Relaxed point defects in Y2CdGe2 (P4/mbm)

Each is one defect in a periodic cell, named by the atoms that it adds and removes. Nearby atoms may have rearranged, and its site needn't be the most stable one. Unless it was free, the lattice is the bulk crystal's, which may come from another functional.

One Y vacancy (Cd12Ge24Y23), relaxed in r2SCAN:
59
Lattice="7.2964 7.2964 0 -7.2964 7.2964 0 0 0 12.5953" pbc="T T T"
Y -1.251 2.397 0
Y -2.36 5.98 0
Y 4.927 6.004 0
Y -4.965 8.584 0
Y 2.355 8.575 0
Y -1.31 9.634 0
Y 1.3 12.244 0
Cd 3.565 3.682 1.944
Cd 0.034 7.213 1.944
Ge 2.756 6.404 2.039
Ge 0.867 2.757 2.082
Ge -0.891 4.516 2.082
Ge -4.529 6.415 2.099
Cd 7.283 7.304 2.122
Ge -2.763 8.182 2.097
Ge 4.533 8.181 2.114
Ge 0.876 10.057 2.096
Cd 3.655 10.932 2.122
Ge -0.888 11.821 2.096
Y -1.303 2.345 4.205
Y 1.295 4.943 4.18
Y -2.331 5.993 4.188
Y 4.925 5.976 4.186
Y -4.952 8.614 4.188
Y 2.328 8.573 4.186
Y -1.308 9.637 4.191
Y 1.301 12.246 4.201
Ge 0.879 2.762 6.298
Cd 3.643 3.647 6.298
Ge -0.886 4.527 6.298
Ge -4.531 6.414 6.298
Ge 2.757 6.406 6.298
Cd -0.002 7.291 6.298
Cd 7.287 7.285 6.298
Ge -2.768 8.176 6.298
Ge 4.521 8.169 6.298
Ge 0.879 10.054 6.298
Cd 3.637 10.935 6.298
Ge -0.891 11.823 6.298
Y -1.303 2.345 8.39
Y 1.295 4.943 8.415
Y -2.331 5.993 8.407
Y 4.925 5.976 8.41
Y -4.952 8.614 8.407
Y 2.328 8.573 8.41
Y -1.308 9.637 8.404
Y 1.301 12.246 8.394
Ge 0.867 2.757 10.513
Ge -0.891 4.516 10.513
Ge -4.529 6.415 10.496
Cd 7.283 7.304 10.474
Ge -2.763 8.182 10.499
Ge 4.533 8.181 10.482
Ge 0.876 10.057 10.499
Cd 3.655 10.932 10.474
Ge -0.888 11.821 10.499
Ge 2.756 6.404 10.556
Cd 3.565 3.682 10.652
Cd 0.034 7.213 10.652

One Cd vacancy (Cd11Ge24Y24), relaxed in r2SCAN:
59
Lattice="7.2964 7.2964 0 -7.2964 7.2964 0 0 0 12.5953" pbc="T T T"
Y -1.287 2.33 0.022
Y 1.318 4.952 0.006
Y -2.344 5.978 0.006
Y 4.967 6.009 0.022
Y -4.967 8.583 0.022
Y 2.344 8.614 0.006
Y -1.318 9.64 0.006
Y 1.287 12.263 0.022
Ge 0.87 2.742 2.099
Cd -3.648 3.648 2.099
Cd 3.648 3.648 2.099
Ge -0.86 4.535 2.099
Ge -4.555 6.426 2.099
Ge 2.761 6.437 2.099
Cd 0 7.296 2.099
Ge -2.761 8.156 2.099
Ge 4.555 8.167 2.099
Ge 0.86 10.058 2.099
Ge -0.87 11.851 2.099
Y -1.287 2.33 4.176
Y 1.318 4.952 4.192
Y -2.344 5.978 4.192
Y 4.967 6.009 4.176
Y -4.967 8.583 4.176
Y 2.344 8.614 4.192
Y -1.318 9.64 4.192
Y 1.287 12.263 4.176
Cd 0 0 6.152
Ge 0.895 2.768 6.298
Cd -3.648 3.648 6.292
Cd 3.648 3.648 6.292
Ge -0.873 4.527 6.293
Ge -4.529 6.401 6.298
Ge 2.77 6.424 6.293
Cd 0 7.296 6.286
Ge -2.77 8.169 6.293
Ge 4.529 8.192 6.298
Ge 0.873 10.066 6.293
Ge -0.895 11.825 6.298
Y -1.289 2.336 8.397
Y 1.31 4.962 8.397
Y -2.334 5.986 8.397
Y 4.961 6.008 8.397
Y -4.961 8.585 8.397
Y 2.334 8.607 8.397
Y -1.31 9.631 8.397
Y 1.289 12.257 8.397
Ge 0.895 2.768 10.496
Cd -3.648 3.648 10.502
Cd 3.648 3.648 10.502
Ge -0.873 4.527 10.501
Ge -4.529 6.401 10.496
Ge 2.77 6.424 10.501
Cd 0 7.296 10.507
Ge -2.77 8.169 10.501
Ge 4.529 8.192 10.496
Ge 0.873 10.066 10.501
Ge -0.895 11.825 10.496
Cd 0 0 10.641

One Ge vacancy (Cd12Ge23Y24), relaxed in r2SCAN:
59
Lattice="7.2964 7.2964 0 -7.2964 7.2964 0 0 0 12.5953" pbc="T T T"
Y -1.316 2.333 0.022
Y 1.279 4.927 0.01
Y -2.352 5.993 0.001
Y 4.964 6 0.015
Y -4.951 8.593 0.001
Y 2.352 8.613 0.015
Y 1.306 12.251 0.006
Ge 0.885 2.774 2.099
Cd 3.63 3.689 2.099
Ge -0.874 4.533 2.099
Ge -4.523 6.421 2.099
Cd 0.04 7.279 2.099
Cd 7.26 7.324 2.099
Ge 4.41 8.058 2.099
Ge -2.744 8.201 2.099
Ge 0.897 10.075 2.099
Cd 3.676 10.908 2.099
Ge -0.87 11.842 2.099
Y -1.316 2.333 4.176
Y 1.279 4.927 4.189
Y -2.352 5.993 4.197
Y 4.964 6 4.184
Y -4.951 8.593 4.197
Y 2.352 8.613 4.184
Y -1.296 9.649 4.2
Y 1.306 12.251 4.192
Ge 2.764 6.412 6.234
Cd -0.002 0.004 6.295
Ge 0.885 2.773 6.292
Cd -3.644 3.646 6.295
Cd 3.645 3.647 6.331
Ge -0.876 4.533 6.292
Ge -4.532 6.412 6.297
Cd -0.001 7.293 6.331
Ge -2.767 8.178 6.295
Ge 4.534 8.182 6.293
Ge 0.89 10.062 6.292
Ge -0.883 11.835 6.292
Y -1.303 2.346 8.397
Y 1.309 4.958 8.397
Y -2.348 5.987 8.397
Y 4.949 5.999 8.397
Y -4.957 8.597 8.397
Y 2.35 8.597 8.397
Y -1.301 9.643 8.397
Y 1.301 12.245 8.397
Cd -0.002 0.004 10.499
Ge 0.885 2.773 10.502
Cd -3.644 3.646 10.499
Cd 3.645 3.647 10.463
Ge -0.876 4.533 10.502
Ge -4.532 6.412 10.497
Cd -0.001 7.293 10.463
Ge -2.767 8.178 10.498
Ge 4.534 8.182 10.501
Ge 0.89 10.062 10.501
Ge -0.883 11.835 10.501
Ge 2.764 6.412 10.56
Y -1.296 9.649 12.593
